Relaxed surfaces of Ta2NbBi (P4/nmm)

Miller indices refer to the conventional cell with roughly a = 3.3 Å, c = 14.6 Å. A slab's termination, or an adsorbate's site, needn't be the most stable one. Unless it was free, the lattice is the bulk crystal's, which may come from another functional.

A (001) slab (2 Bi, 2 Nb and 4 Ta atoms), relaxed in r2SCAN:
8
Lattice="3.4313 0 0 0 3.4313 0 0 0 26.1605" pbc="T T F"
Bi 2.573 2.573 7.468
Nb 0.858 0.858 9.214
Ta 2.573 2.573 10.702
Ta 0.858 0.858 12.283
Ta 2.573 2.573 13.877
Ta 0.858 0.858 15.459
Nb 2.573 2.573 16.946
Bi 0.858 0.858 18.692
